Relaxed structures from a DFT study of SiH2F adsorbed on Ir(111)

They can include metastable forms and reference structures, such as a clean host or a free molecule. Learned potentials proposed many of the starting structures, and made any amorphous part.

A slab (FH2Ir96Si), relaxed in rev-vdW-DF2 with the first 64 atoms held:
100
Lattice="10.9144 0 0 -5.4572 9.4522 0 0 0 27.5" pbc="T T F"
Ir 1.364 0.788 6
Ir 4.093 0.788 6
Ir 6.822 0.788 6
Ir 9.55 0.788 6
Ir 0 3.151 6
Ir 2.729 3.151 6
Ir 5.457 3.151 6
Ir 8.186 3.151 6
Ir -1.364 5.514 6
Ir 1.364 5.514 6
Ir 4.093 5.514 6
Ir 6.822 5.514 6
Ir -2.729 7.877 6
Ir 0 7.877 6
Ir 2.729 7.877 6
Ir 5.457 7.877 6
Ir 0 0 8.228
Ir 2.729 0 8.228
Ir 5.457 0 8.228
Ir 8.186 0 8.228
Ir -1.364 2.363 8.228
Ir 1.364 2.363 8.228
Ir 4.093 2.363 8.228
Ir 6.822 2.363 8.228
Ir -2.729 4.726 8.228
Ir 0 4.726 8.228
Ir 2.729 4.726 8.228
Ir 5.457 4.726 8.228
Ir -4.093 7.089 8.228
Ir -1.364 7.089 8.228
Ir 1.364 7.089 8.228
Ir 4.093 7.089 8.228
Ir 0 1.575 10.456
Ir 2.729 1.575 10.456
Ir 5.457 1.575 10.456
Ir 8.186 1.575 10.456
Ir -1.364 3.938 10.456
Ir 1.364 3.938 10.456
Ir 4.093 3.938 10.456
Ir 6.822 3.938 10.456
Ir -2.729 6.301 10.456
Ir 0 6.301 10.456
Ir 2.729 6.301 10.456
Ir 5.457 6.301 10.456
Ir -4.093 8.665 10.456
Ir -1.364 8.665 10.456
Ir 1.364 8.665 10.456
Ir 4.093 8.665 10.456
Ir 1.364 0.788 12.684
Ir 4.093 0.788 12.684
Ir 6.822 0.788 12.684
Ir 9.55 0.788 12.684
Ir 0 3.151 12.684
Ir 2.729 3.151 12.684
Ir 5.457 3.151 12.684
Ir 8.186 3.151 12.684
Ir -1.364 5.514 12.684
Ir 1.364 5.514 12.684
Ir 4.093 5.514 12.684
Ir 6.822 5.514 12.684
Ir -2.729 7.877 12.684
Ir 0 7.877 12.684
Ir 2.729 7.877 12.684
Ir 5.457 7.877 12.684
Ir -0.001 0 14.899
Ir 5.467 0 14.899
Ir 8.191 0.006 14.905
Ir 1.363 2.359 14.905
Ir 4.103 2.36 14.907
Ir 6.832 2.357 14.905
Ir 9.547 2.355 14.907
Ir -2.724 4.717 14.9
Ir 0 4.717 14.906
Ir 2.733 4.724 14.9
Ir 5.464 4.719 14.906
Ir -4.089 7.086 14.901
Ir -1.359 7.086 14.9
Ir 1.372 7.093 14.904
Ir 4.096 7.094 14.909
Ir -2.724 9.45 14.9
Ir 0.026 1.567 17.081
Ir 2.741 1.567 17.083
Ir 5.461 1.567 17.082
Ir -1.348 3.94 17.082
Ir 1.378 3.932 17.083
Ir 4.102 3.933 17.085
Ir 6.831 3.939 17.083
Ir -2.715 6.296 17.082
Ir 0.013 6.295 17.085
Ir 2.741 6.292 17.083
Ir 5.472 6.292 17.083
Ir 1.37 8.65 17.082
Ir 4.111 8.647 17.083
Ir -4.079 8.656 17.082
Ir -1.353 8.655 17.081
Ir 8.199 1.567 17.188
Si 8.238 1.53 19.557
F 9.116 0.277 20.114
H 6.874 1.357 20.148
H 8.873 2.755 20.137

A slab (FH2Ir96Si), relaxed in rev-vdW-DF2 with the first 64 atoms held:
100
Lattice="10.9144 0 0 -5.4572 9.4522 0 0 0 27.5" pbc="T T F"
Ir 1.364 0.788 6
Ir 4.093 0.788 6
Ir 6.822 0.788 6
Ir 9.55 0.788 6
Ir 0 3.151 6
Ir 2.729 3.151 6
Ir 5.457 3.151 6
Ir 8.186 3.151 6
Ir -1.364 5.514 6
Ir 1.364 5.514 6
Ir 4.093 5.514 6
Ir 6.822 5.514 6
Ir -2.729 7.877 6
Ir 0 7.877 6
Ir 2.729 7.877 6
Ir 5.457 7.877 6
Ir 0 0 8.228
Ir 2.729 0 8.228
Ir 5.457 0 8.228
Ir 8.186 0 8.228
Ir -1.364 2.363 8.228
Ir 1.364 2.363 8.228
Ir 4.093 2.363 8.228
Ir 6.822 2.363 8.228
Ir -2.729 4.726 8.228
Ir 0 4.726 8.228
Ir 2.729 4.726 8.228
Ir 5.457 4.726 8.228
Ir -4.093 7.089 8.228
Ir -1.364 7.089 8.228
Ir 1.364 7.089 8.228
Ir 4.093 7.089 8.228
Ir 0 1.575 10.456
Ir 2.729 1.575 10.456
Ir 5.457 1.575 10.456
Ir 8.186 1.575 10.456
Ir -1.364 3.938 10.456
Ir 1.364 3.938 10.456
Ir 4.093 3.938 10.456
Ir 6.822 3.938 10.456
Ir -2.729 6.301 10.456
Ir 0 6.301 10.456
Ir 2.729 6.301 10.456
Ir 5.457 6.301 10.456
Ir -4.093 8.665 10.456
Ir -1.364 8.665 10.456
Ir 1.364 8.665 10.456
Ir 4.093 8.665 10.456
Ir 1.364 0.788 12.684
Ir 4.093 0.788 12.684
Ir 6.822 0.788 12.684
Ir 9.55 0.788 12.684
Ir 0 3.151 12.684
Ir 2.729 3.151 12.684
Ir 5.457 3.151 12.684
Ir 8.186 3.151 12.684
Ir -1.364 5.514 12.684
Ir 1.364 5.514 12.684
Ir 4.093 5.514 12.684
Ir 6.822 5.514 12.684
Ir -2.729 7.877 12.684
Ir 0 7.877 12.684
Ir 2.729 7.877 12.684
Ir 5.457 7.877 12.684
Ir 2.738 0 14.899
Ir 5.462 0.006 14.905
Ir 8.185 0 14.899
Ir 1.374 2.36 14.907
Ir 4.103 2.358 14.905
Ir 6.819 2.355 14.907
Ir 9.548 2.359 14.905
Ir 0.004 4.724 14.9
Ir 2.735 4.719 14.906
Ir 5.462 4.717 14.9
Ir 8.185 4.717 14.905
Ir -4.088 7.086 14.9
Ir -1.356 7.093 14.904
Ir 1.367 7.094 14.908
Ir 4.097 7.086 14.901
Ir -5.452 9.451 14.9
Ir 0.012 1.567 17.083
Ir 2.731 1.567 17.083
Ir 8.211 1.567 17.082
Ir -1.351 3.932 17.083
Ir 1.373 3.933 17.085
Ir 4.101 3.94 17.083
Ir 6.837 3.94 17.082
Ir -2.716 6.295 17.085
Ir 0.012 6.292 17.083
Ir 2.743 6.292 17.083
Ir 5.471 6.296 17.082
Ir 1.382 8.647 17.083
Ir -4.082 8.655 17.081
Ir -1.359 8.65 17.081
Ir 4.106 8.657 17.082
Ir 5.47 1.567 17.187
Si 5.501 1.549 19.557
F 6.373 0.299 20.128
H 4.134 1.387 20.145
H 6.137 2.779 20.128

A slab (FH2Ir96Si), relaxed in rev-vdW-DF2 with the first 64 atoms held:
100
Lattice="10.9144 0 0 -5.4572 9.4522 0 0 0 27.5" pbc="T T F"
Ir 1.364 0.788 6
Ir 4.093 0.788 6
Ir 6.822 0.788 6
Ir 9.55 0.788 6
Ir 0 3.151 6
Ir 2.729 3.151 6
Ir 5.457 3.151 6
Ir 8.186 3.151 6
Ir -1.364 5.514 6
Ir 1.364 5.514 6
Ir 4.093 5.514 6
Ir 6.822 5.514 6
Ir -2.729 7.877 6
Ir 0 7.877 6
Ir 2.729 7.877 6
Ir 5.457 7.877 6
Ir 0 0 8.228
Ir 2.729 0 8.228
Ir 5.457 0 8.228
Ir 8.186 0 8.228
Ir -1.364 2.363 8.228
Ir 1.364 2.363 8.228
Ir 4.093 2.363 8.228
Ir 6.822 2.363 8.228
Ir -2.729 4.726 8.228
Ir 0 4.726 8.228
Ir 2.729 4.726 8.228
Ir 5.457 4.726 8.228
Ir -4.093 7.089 8.228
Ir -1.364 7.089 8.228
Ir 1.364 7.089 8.228
Ir 4.093 7.089 8.228
Ir 0 1.575 10.456
Ir 2.729 1.575 10.456
Ir 5.457 1.575 10.456
Ir 8.186 1.575 10.456
Ir -1.364 3.938 10.456
Ir 1.364 3.938 10.456
Ir 4.093 3.938 10.456
Ir 6.822 3.938 10.456
Ir -2.729 6.301 10.456
Ir 0 6.301 10.456
Ir 2.729 6.301 10.456
Ir 5.457 6.301 10.456
Ir -4.093 8.665 10.456
Ir -1.364 8.665 10.456
Ir 1.364 8.665 10.456
Ir 4.093 8.665 10.456
Ir 1.364 0.788 12.684
Ir 4.093 0.788 12.684
Ir 6.822 0.788 12.684
Ir 9.55 0.788 12.684
Ir 0 3.151 12.684
Ir 2.729 3.151 12.684
Ir 5.457 3.151 12.684
Ir 8.186 3.151 12.684
Ir -1.364 5.514 12.684
Ir 1.364 5.514 12.684
Ir 4.093 5.514 12.684
Ir 6.822 5.514 12.684
Ir -2.729 7.877 12.684
Ir 0 7.877 12.684
Ir 2.729 7.877 12.684
Ir 5.457 7.877 12.684
Ir 1.368 2.361 14.9
Ir 4.1 2.356 14.907
Ir 6.826 2.354 14.9
Ir 9.549 2.354 14.907
Ir -2.724 4.723 14.899
Ir 0.008 4.73 14.904
Ir 2.731 4.73 14.907
Ir 5.461 4.723 14.9
Ir -4.088 7.088 14.901
Ir -1.355 7.089 14.9
Ir 1.369 7.095 14.906
Ir 4.092 7.09 14.898
Ir -2.719 9.449 14.908
Ir 0.011 9.446 14.907
Ir 2.726 9.444 14.906
Ir 5.456 9.448 14.905
Ir 0.014 1.569 17.083
Ir 2.737 1.57 17.084
Ir 5.465 1.578 17.082
Ir 8.202 1.578 17.082
Ir -1.351 3.933 17.084
Ir 1.377 3.93 17.083
Ir 4.107 3.93 17.084
Ir 6.835 3.934 17.081
Ir -2.718 6.293 17.081
Ir 0.006 6.288 17.083
Ir 2.747 6.286 17.083
Ir 5.47 6.294 17.082
Ir -4.081 8.657 17.084
Ir -1.362 8.656 17.082
Ir 4.117 8.656 17.082
Ir 1.377 8.659 17.187
Si 1.429 8.659 19.557
F 7.622 0.543 20.124
H 2.201 7.506 20.119
H 0.058 8.668 20.157
